Relaxed structures from a DFT study of Al on Ga's site at the threading edge (a-type) dislocation in GaN (P63mc)

They can include metastable forms and reference structures, such as a clean host or a free molecule. Learned potentials proposed many of the starting structures, and made any amorphous part.

The defect in the dipole's cell (AlGa339N340, charge -1), relaxed in r2SCAN:
680
Lattice="27.1054 0 -0.0001 1.511 27.6512 -0.0001 0 0 10.3674" pbc="T T T"
Ga 16.191 1.609 -0.001
Ga 19.522 1.55 -0.001
Ga 22.86 1.599 -0.001
Ga 12.822 1.766 0
Ga 26.247 1.751 0
Ga 2.555 1.931 0
Ga 9.428 1.943 0
Ga 17.883 4.29 -0.001
Ga 21.163 4.278 -0.001
Ga 4.121 4.73 0.001
Ga 7.868 4.748 0.002
Ga 19.524 7.012 0.001
Ga 22.72 7.034 0
Ga 16.336 7.074 0
Ga 17.976 9.808 0.005
Ga 21.075 9.774 0.005
Ga 14.912 9.943 0.004
Ga 24.165 9.851 0.005
Ga 27.195 10.043 0.004
Ga 11.897 10.13 0.004
Ga 3.013 10.373 -0.001
Ga 8.97 10.414 -0.001
Ga 19.521 12.547 0.006
Ga 22.579 12.569 0.006
Ga 16.498 12.693 0.005
Ga 25.589 12.764 0.004
Ga 13.503 12.896 0.004
Ga 1.444 13.056 0.003
Ga 10.529 13.123 0.004
Ga 4.453 13.264 0.003
Ga 7.516 13.284 0.004
Ga 18.054 15.421 0.005
Ga 24.021 15.465 0.005
Ga 15.081 15.664 0.004
Ga 26.981 15.767 0.004
Ga 12.082 15.863 0.006
Ga 2.896 15.972 0.006
Ga 9.048 16.013 0.007
Ga 5.97 16.054 0.006
Ga 16.737 18.415 0.009
Ga 25.325 18.476 0.009
Ga 13.705 18.604 0.007
Ga 1.269 18.682 0.007
Ga 10.626 18.746 0.006
Ga 4.377 18.794 0.006
Ga 7.508 18.814 0.006
Ga 18.852 21.109 0.004
Ga 23.209 21.131 0.002
Ga 15.578 21.285 0.001
Ga 26.499 21.331 0.001
Ga 12.342 21.446 0.002
Ga 2.654 21.486 0.002
Ga 9.119 21.54 0.003
Ga 5.892 21.556 0.003
Ga 21.033 23.695 0.006
Ga 17.529 23.893 0.005
Ga 24.545 23.911 0.005
Ga 14.146 24.074 0.001
Ga 27.948 24.098 0.001
Ga 4.197 24.24 0.001
Ga 10.81 24.225 0.001
Ga 7.507 24.282 0.001
Ga 19.347 26.489 -0.001
Ga 22.72 26.491 -0.001
Ga 15.943 26.658 0.002
Ga 26.139 26.662 0.002
Ga 2.442 26.839 0.001
Ga 12.556 26.835 0.001
Ga 5.835 26.991 0
Ga 9.177 26.989 0
N 17.979 9.817 1.95
N 21.078 9.78 1.949
N 24.171 9.86 1.948
N 11.879 10.146 1.949
N 27.211 10.054 1.947
N 3.036 10.375 1.928
N 8.944 10.418 1.929
N 5.989 10.649 1.905
N 19.528 12.562 1.942
N 22.574 12.584 1.941
N 16.504 12.705 1.946
N 25.583 12.774 1.943
N 13.51 12.916 1.949
N 1.437 13.066 1.942
N 10.534 13.135 1.943
N 4.439 13.292 1.935
N 7.527 13.313 1.935
N 21.038 15.296 1.913
N 18.048 15.428 1.938
N 24.023 15.47 1.937
N 15.085 15.683 1.948
N 26.975 15.781 1.945
N 12.089 15.879 1.948
N 2.887 15.988 1.944
N 9.059 16.03 1.946
N 5.971 16.067 1.945
N 19.576 18.103 1.903
N 22.486 18.12 1.902
N 16.695 18.437 1.946
N 25.364 18.494 1.944
N 13.687 18.618 1.949
N 1.285 18.692 1.947
N 4.383 18.798 1.95
N 18.591 21.148 1.933
N 23.465 21.168 1.932
N 19.522 1.53 1.964
N 16.194 1.587 1.965
N 22.858 1.573 1.965
N 12.82 1.745 1.965
N 26.25 1.724 1.965
N 2.56 1.908 1.967
N 9.424 1.923 1.968
N 5.996 2.085 1.974
N 17.883 4.279 1.961
N 21.165 4.265 1.961
N 24.472 4.335 1.962
N 14.589 4.372 1.962
N 0.729 4.495 1.964
N 11.246 4.535 1.965
N 4.167 4.706 1.973
N 7.821 4.726 1.974
N 19.525 7.011 1.956
N 22.734 7.032 1.956
N 16.325 7.075 1.957
N 25.955 7.145 1.957
N 13.123 7.213 1.958
N 2.092 7.361 1.955
N 9.894 7.413 1.956
N 5.212 7.795 1.955
N 6.781 7.806 1.956
N 14.908 9.955 1.951
N 7.511 18.818 1.95
N 10.624 18.755 1.95
N 15.493 21.296 1.952
N 26.58 21.337 1.951
N 12.317 21.444 1.955
N 2.679 21.479 1.955
N 5.899 21.547 1.956
N 9.115 21.534 1.956
N 21.032 23.633 1.982
N 17.514 23.88 1.97
N 24.559 23.895 1.969
N 14.138 24.058 1.962
N 27.957 24.077 1.962
N 4.199 24.219 1.962
N 10.81 24.207 1.962
N 7.508 24.265 1.962
N 19.351 26.458 1.97
N 22.716 26.458 1.97
N 15.942 26.634 1.966
N 26.141 26.633 1.966
N 2.443 26.81 1.964
N 12.556 26.811 1.965
N 5.831 26.964 1.967
N 9.181 26.964 1.967
Ga 19.916 19.928 2.498
Ga 22.142 19.944 2.496
Ga 17.852 0.67 2.591
Ga 21.193 0.669 2.591
Ga 14.474 0.824 2.593
Ga 24.586 0.821 2.593
Ga 0.888 0.997 2.594
Ga 11.087 1.001 2.594
Ga 4.309 1.169 2.591
Ga 7.682 1.17 2.591
Ga 16.219 3.435 2.593
Ga 19.521 3.378 2.593
Ga 22.831 3.42 2.593
Ga 12.883 3.586 2.593
Ga 26.185 3.562 2.593
Ga 2.483 3.748 2.597
Ga 9.501 3.766 2.597
Ga 5.996 3.964 2.598
Ga 17.91 6.121 2.594
Ga 21.136 6.105 2.594
Ga 14.687 6.215 2.594
Ga 24.374 6.174 2.594
Ga 0.529 6.329 2.593
Ga 11.451 6.375 2.593
Ga 3.818 6.527 2.594
Ga 8.177 6.549 2.595
Ga 19.521 8.847 2.598
Ga 16.403 8.915 2.598
Ga 22.651 8.867 2.598
Ga 25.757 8.979 2.599
Ga 13.325 9.055 2.599
Ga 1.701 9.184 2.6
Ga 10.293 9.244 2.599
Ga 4.612 9.55 2.593
Ga 7.379 9.567 2.593
Ga 17.981 11.649 2.598
Ga 21.058 11.608 2.597
Ga 24.132 11.69 2.598
Ga 14.946 11.798 2.598
Ga 27.153 11.894 2.596
Ga 11.947 11.996 2.596
Ga 3.008 12.195 2.596
Ga 8.974 12.238 2.596
Ga 5.989 12.404 2.596
Ga 19.516 14.38 2.594
Ga 22.572 14.4 2.594
Ga 16.5 14.537 2.596
Ga 25.583 14.605 2.594
Ga 13.526 14.764 2.596
Ga 1.439 14.897 2.596
Ga 10.531 14.967 2.597
Ga 4.447 15.096 2.598
Ga 7.508 15.118 2.598
Ga 21.037 17.089 2.577
Ga 18.062 17.247 2.59
Ga 24.011 17.289 2.59
Ga 15.133 17.53 2.596
Ga 26.937 17.617 2.596
Ga 12.117 17.717 2.596
Ga 2.861 17.811 2.597
Ga 5.953 17.889 2.597
Ga 9.054 17.854 2.597
Ga 16.985 20.261 2.591
Ga 25.081 20.311 2.59
Ga 13.861 20.452 2.59
Ga 28.222 20.517 2.59
Ga 4.307 20.627 2.592
Ga 7.505 20.649 2.593
Ga 10.693 20.587 2.592
Ga 19.161 22.91 2.594
Ga 22.906 22.928 2.593
Ga 15.764 23.118 2.587
Ga 26.317 23.154 2.587
Ga 2.562 23.31 2.59
Ga 12.435 23.277 2.589
Ga 5.865 23.383 2.591
Ga 9.146 23.37 2.591
Ga 21.032 25.54 2.589
Ga 17.601 25.716 2.592
Ga 24.472 25.728 2.592
Ga 14.208 25.894 2.592
Ga 27.885 25.909 2.592
Ga 4.168 26.06 2.591
Ga 7.507 26.11 2.591
Ga 10.838 26.05 2.591
N 17.914 6.127 4.548
N 21.129 6.113 4.548
N 14.712 6.216 4.547
N 24.349 6.181 4.546
N 0.447 6.323 4.543
N 11.536 6.364 4.544
N 3.562 6.489 4.524
N 8.439 6.51 4.525
N 19.518 8.843 4.542
N 16.405 8.906 4.542
N 22.644 8.863 4.541
N 13.343 9.041 4.541
N 25.741 8.969 4.539
N 1.662 9.166 4.535
N 10.335 9.223 4.537
N 4.54 9.537 4.505
N 7.455 9.554 4.506
N 17.971 11.632 4.537
N 21.058 11.595 4.536
N 24.14 11.674 4.536
N 14.94 11.782 4.54
N 27.158 11.88 4.537
N 11.944 11.977 4.54
N 3.005 12.191 4.528
N 8.98 12.233 4.529
N 5.99 12.369 4.516
N 19.505 14.351 4.527
N 22.585 14.372 4.527
N 16.495 14.525 4.534
N 25.591 14.595 4.533
N 13.519 14.745 4.541
N 1.445 14.886 4.535
N 10.524 14.956 4.538
N 4.454 15.08 4.533
N 7.501 15.101 4.533
N 21.039 17.011 4.49
N 18.088 17.244 4.521
N 23.989 17.287 4.521
N 15.151 17.514 4.542
N 26.92 17.607 4.539
N 12.122 17.705 4.543
N 2.856 17.802 4.541
N 9.05 17.845 4.542
N 5.95 17.882 4.541
N 21.816 19.859 4.549
N 17.134 20.246 4.548
N 24.936 20.299 4.547
N 28.178 20.516 4.549
N 4.294 20.629 4.548
N 10.705 20.585 4.549
N 7.503 20.651 4.548
N 17.848 0.695 4.559
N 21.197 0.695 4.559
N 14.474 0.848 4.557
N 24.585 0.849 4.556
N 0.886 1.026 4.558
N 11.088 1.025 4.558
N 4.313 1.202 4.562
N 7.678 1.201 4.562
N 19.521 3.395 4.554
N 22.829 3.441 4.554
N 16.22 3.453 4.554
N 12.892 3.601 4.554
N 26.176 3.583 4.554
N 2.468 3.764 4.561
N 9.516 3.778 4.561
N 5.997 4.025 4.574
N 20.246 19.848 4.55
N 13.907 20.446 4.55
N 19.208 22.932 4.566
N 22.861 22.951 4.565
N 15.784 23.124 4.557
N 26.299 23.165 4.556
N 2.556 23.325 4.554
N 12.441 23.288 4.554
N 5.863 23.396 4.553
N 9.146 23.382 4.553
N 21.033 25.574 4.566
N 17.605 25.735 4.56
N 24.468 25.751 4.559
N 14.21 25.915 4.557
N 27.883 25.935 4.556
N 4.17 26.086 4.557
N 7.506 26.13 4.556
N 10.835 26.073 4.557
Ga 4.886 7.711 5.089
Ga 7.112 7.727 5.09
Ga 16.191 1.609 5.183
Ga 19.522 1.55 5.183
Ga 22.86 1.599 5.183
Ga 12.822 1.766 5.184
Ga 26.247 1.75 5.184
Ga 2.555 1.931 5.184
Ga 9.428 1.943 5.183
Ga 5.996 2.118 5.181
Ga 17.883 4.29 5.183
Ga 21.163 4.278 5.183
Ga 14.594 4.383 5.181
Ga 24.465 4.351 5.181
Ga 0.71 4.505 5.179
Ga 11.265 4.542 5.178
Ga 4.121 4.73 5.185
Ga 7.868 4.748 5.186
Ga 19.523 7.012 5.185
Ga 22.72 7.034 5.184
Ga 16.336 7.074 5.184
Ga 25.911 7.144 5.182
Ga 13.169 7.208 5.181
Ga 1.946 7.349 5.182
Ga 10.044 7.398 5.182
Ga 17.976 9.808 5.189
Ga 21.075 9.773 5.189
Ga 14.912 9.943 5.188
Ga 24.166 9.851 5.189
Ga 27.195 10.043 5.188
Ga 11.897 10.13 5.188
Ga 3.013 10.373 5.183
Ga 8.97 10.414 5.183
Ga 5.991 10.572 5.172
Ga 19.521 12.546 5.189
Ga 22.58 12.567 5.189
Ga 16.498 12.693 5.188
Ga 25.589 12.764 5.188
Ga 13.503 12.896 5.188
Ga 1.444 13.056 5.187
Ga 10.528 13.123 5.188
Ga 4.453 13.264 5.187
Ga 7.516 13.284 5.187
Ga 21.039 15.263 5.197
Ga 18.054 15.422 5.186
Ga 24.02 15.465 5.186
Ga 15.082 15.664 5.189
Ga 26.98 15.766 5.189
Ga 12.083 15.863 5.19
Ga 2.895 15.972 5.19
Ga 9.048 16.013 5.19
Ga 5.97 16.054 5.189
Ga 19.652 18.087 5.194
Ga 22.413 18.105 5.195
Ga 16.737 18.416 5.191
Ga 25.325 18.476 5.191
Ga 13.705 18.604 5.191
Ga 1.269 18.682 5.191
Ga 10.626 18.746 5.19
Ga 4.377 18.794 5.19
Ga 7.508 18.814 5.19
Ga 18.852 21.108 5.187
Ga 23.209 21.13 5.186
Ga 15.578 21.285 5.185
Ga 26.499 21.331 5.185
Ga 12.342 21.445 5.186
Ga 2.653 21.486 5.186
Ga 9.119 21.54 5.186
Ga 5.892 21.556 5.186
Ga 21.032 23.694 5.19
Ga 17.529 23.892 5.189
Ga 24.545 23.911 5.189
Ga 14.146 24.074 5.185
Ga 27.948 24.098 5.185
Ga 4.197 24.24 5.184
Ga 10.81 24.225 5.184
Ga 7.507 24.282 5.185
Ga 19.347 26.489 5.183
Ga 22.719 26.491 5.183
Ga 15.943 26.658 5.185
Ga 26.139 26.662 5.186
Ga 2.442 26.839 5.185
Ga 12.556 26.835 5.185
Ga 5.835 26.991 5.183
Ga 9.177 26.989 5.183
N 19.522 1.53 7.148
N 16.194 1.587 7.149
N 22.858 1.573 7.149
N 12.82 1.744 7.149
N 26.25 1.724 7.148
N 17.883 4.279 7.145
N 21.165 4.265 7.145
N 24.472 4.335 7.146
N 14.589 4.372 7.146
N 0.729 4.495 7.148
N 11.246 4.535 7.149
N 19.525 7.011 7.14
N 22.734 7.032 7.14
N 16.325 7.076 7.141
N 25.954 7.146 7.141
N 13.123 7.213 7.142
N 2.092 7.361 7.139
N 9.895 7.413 7.14
N 5.212 7.795 7.139
N 6.781 7.806 7.139
N 17.98 9.82 7.134
N 21.078 9.783 7.133
N 24.169 9.863 7.132
N 14.908 9.955 7.135
N 11.879 10.146 7.133
N 27.211 10.054 7.13
N 3.036 10.375 7.112
N 8.944 10.418 7.112
N 5.989 10.649 7.089
N 19.53 12.569 7.125
N 22.571 12.591 7.124
N 16.504 12.704 7.129
N 25.583 12.774 7.127
N 13.511 12.916 7.133
N 1.436 13.066 7.125
N 10.534 13.135 7.127
N 4.439 13.292 7.118
N 7.527 13.313 7.119
N 21.038 15.341 7.122
N 18.046 15.425 7.118
N 24.026 15.468 7.117
N 15.085 15.683 7.132
N 26.974 15.78 7.129
N 12.089 15.879 7.132
N 2.887 15.988 7.128
N 9.059 16.03 7.129
N 5.971 16.067 7.129
N 19.608 18.074 7.112
N 22.454 18.091 7.112
N 16.703 18.435 7.128
N 25.356 18.491 7.127
N 13.69 18.618 7.133
N 1.282 18.691 7.131
N 4.382 18.798 7.133
N 7.511 18.818 7.134
N 10.625 18.754 7.134
N 18.591 21.142 7.117
N 23.464 21.163 7.116
N 15.494 21.295 7.136
N 26.579 21.336 7.135
N 12.318 21.443 7.139
N 2.678 21.479 7.138
N 5.899 21.547 7.14
N 9.115 21.533 7.14
N 14.138 24.058 7.146
N 27.956 24.076 7.146
N 4.199 24.219 7.145
N 10.81 24.207 7.146
N 7.508 24.265 7.146
N 15.942 26.633 7.15
N 26.141 26.632 7.15
N 2.443 26.81 7.148
N 12.556 26.811 7.148
N 2.559 1.908 7.151
N 9.424 1.923 7.151
N 5.996 2.085 7.158
N 4.167 4.706 7.157
N 7.821 4.726 7.157
N 21.032 23.632 7.166
N 17.515 23.878 7.154
N 24.558 23.893 7.153
N 19.352 26.458 7.154
N 22.715 26.457 7.154
N 5.831 26.964 7.151
N 9.181 26.964 7.151
Ga 19.917 19.921 7.68
Ga 22.142 19.937 7.678
Ga 17.852 0.67 7.775
Ga 21.193 0.668 7.775
Ga 14.474 0.824 7.776
Ga 24.585 0.82 7.777
Ga 0.888 0.997 7.778
Ga 11.087 1.001 7.777
Ga 4.308 1.169 7.775
Ga 7.682 1.17 7.775
Ga 16.219 3.435 7.776
Ga 19.521 3.378 7.776
Ga 22.831 3.42 7.776
Ga 12.884 3.586 7.777
Ga 26.185 3.562 7.777
Ga 2.482 3.748 7.781
Ga 9.501 3.766 7.78
Ga 5.996 3.964 7.782
Ga 17.91 6.121 7.778
Ga 21.136 6.106 7.778
Ga 14.688 6.215 7.777
Ga 24.374 6.175 7.777
Ga 0.529 6.33 7.777
Ga 11.451 6.375 7.776
Ga 3.818 6.527 7.778
Ga 8.177 6.549 7.779
Ga 19.521 8.848 7.781
Ga 16.404 8.916 7.782
Ga 22.65 8.868 7.781
Ga 25.757 8.98 7.782
Ga 13.325 9.055 7.782
Ga 1.701 9.184 7.783
Ga 10.293 9.244 7.783
Ga 4.612 9.55 7.777
Ga 7.379 9.567 7.776
Ga 21.058 11.611 7.781
Ga 17.983 11.652 7.782
Ga 24.129 11.694 7.781
Ga 14.947 11.797 7.782
Ga 27.152 11.894 7.78
Ga 11.948 11.996 7.78
Ga 3.008 12.195 7.78
Ga 8.974 12.238 7.78
Ga 5.989 12.404 7.78
Ga 19.52 14.388 7.777
Ga 22.568 14.409 7.776
Ga 16.5 14.536 7.78
Ga 25.583 14.604 7.779
Ga 13.526 14.764 7.78
Ga 1.438 14.897 7.78
Ga 10.531 14.967 7.78
Ga 4.447 15.096 7.782
Ga 7.508 15.118 7.782
Al 21.037 17.095 7.754
Ga 18.067 17.244 7.774
Ga 24.006 17.285 7.774
Ga 15.137 17.53 7.779
Ga 26.933 17.617 7.78
Ga 12.119 17.717 7.78
Ga 2.86 17.811 7.781
Ga 5.953 17.889 7.781
Ga 9.054 17.854 7.781
Ga 16.985 20.26 7.775
Ga 25.081 20.31 7.775
Ga 13.861 20.451 7.774
Ga 28.222 20.516 7.774
Ga 4.307 20.627 7.776
Ga 7.505 20.649 7.777
Ga 10.694 20.587 7.776
Ga 19.162 22.907 7.777
Ga 22.905 22.925 7.777
Ga 15.764 23.117 7.771
Ga 26.317 23.153 7.771
Ga 2.562 23.309 7.773
Ga 12.435 23.277 7.773
Ga 5.865 23.383 7.775
Ga 9.146 23.37 7.775
Ga 21.032 25.539 7.773
Ga 17.601 25.714 7.775
Ga 24.472 25.726 7.775
Ga 14.208 25.893 7.775
Ga 27.885 25.909 7.776
Ga 4.168 26.06 7.775
Ga 7.507 26.11 7.775
Ga 10.839 26.05 7.775
N 21.039 17.015 9.622
N 17.848 0.695 9.743
N 21.197 0.695 9.742
N 14.474 0.848 9.74
N 24.585 0.849 9.74
N 0.886 1.026 9.742
N 11.088 1.025 9.742
N 4.313 1.202 9.746
N 7.678 1.201 9.746
N 19.521 3.395 9.738
N 22.829 3.441 9.737
N 16.22 3.453 9.737
N 12.892 3.601 9.738
N 26.176 3.583 9.737
N 2.468 3.764 9.745
N 9.516 3.778 9.745
N 17.914 6.127 9.732
N 21.129 6.113 9.731
N 14.712 6.216 9.73
N 24.349 6.181 9.73
N 0.447 6.323 9.727
N 11.536 6.364 9.727
N 3.562 6.489 9.708
N 8.439 6.51 9.708
N 19.518 8.843 9.726
N 16.405 8.906 9.725
N 22.644 8.863 9.725
N 13.343 9.041 9.724
N 25.741 8.969 9.723
N 1.662 9.166 9.719
N 10.335 9.223 9.72
N 4.54 9.537 9.689
N 7.455 9.554 9.69
N 17.971 11.633 9.721
N 21.058 11.595 9.72
N 24.139 11.675 9.719
N 14.94 11.781 9.723
N 27.159 11.88 9.721
N 11.944 11.977 9.724
N 3.005 12.191 9.711
N 8.98 12.233 9.712
N 5.99 12.369 9.7
N 19.502 14.35 9.708
N 22.589 14.372 9.708
N 16.494 14.525 9.719
N 25.592 14.594 9.717
N 13.518 14.745 9.725
N 1.445 14.886 9.719
N 10.524 14.956 9.722
N 4.454 15.08 9.716
N 7.501 15.101 9.717
N 18.084 17.241 9.704
N 23.993 17.284 9.704
N 15.151 17.515 9.725
N 26.921 17.607 9.722
N 12.122 17.705 9.727
N 2.856 17.802 9.724
N 9.05 17.845 9.726
N 5.95 17.882 9.725
N 20.247 19.855 9.73
N 21.816 19.866 9.729
N 17.134 20.246 9.732
N 24.936 20.299 9.731
N 13.906 20.446 9.734
N 28.178 20.516 9.733
N 4.294 20.63 9.732
N 10.705 20.585 9.733
N 7.503 20.651 9.732
N 19.208 22.933 9.749
N 22.862 22.952 9.748
N 15.784 23.124 9.741
N 26.299 23.165 9.74
N 2.556 23.325 9.737
N 12.441 23.288 9.738
N 5.863 23.396 9.736
N 9.146 23.382 9.737
N 21.033 25.574 9.75
N 17.605 25.736 9.743
N 24.468 25.751 9.743
N 14.21 25.915 9.74
N 27.883 25.935 9.74
N 4.17 26.086 9.741
N 7.506 26.13 9.74
N 10.835 26.073 9.741
N 5.997 4.025 9.758
Ga 4.886 7.711 10.273
Ga 7.112 7.727 10.274
Ga 5.996 2.118 10.365
Ga 14.594 4.383 10.365
Ga 24.465 4.351 10.365
Ga 0.71 4.505 10.363
Ga 11.265 4.542 10.362
Ga 25.911 7.144 10.366
Ga 13.169 7.208 10.365
Ga 1.946 7.349 10.366
Ga 10.044 7.398 10.366
Ga 5.991 10.572 10.355
Ga 21.039 15.271 10.358
Ga 19.655 18.088 10.355
Ga 22.41 18.105 10.356
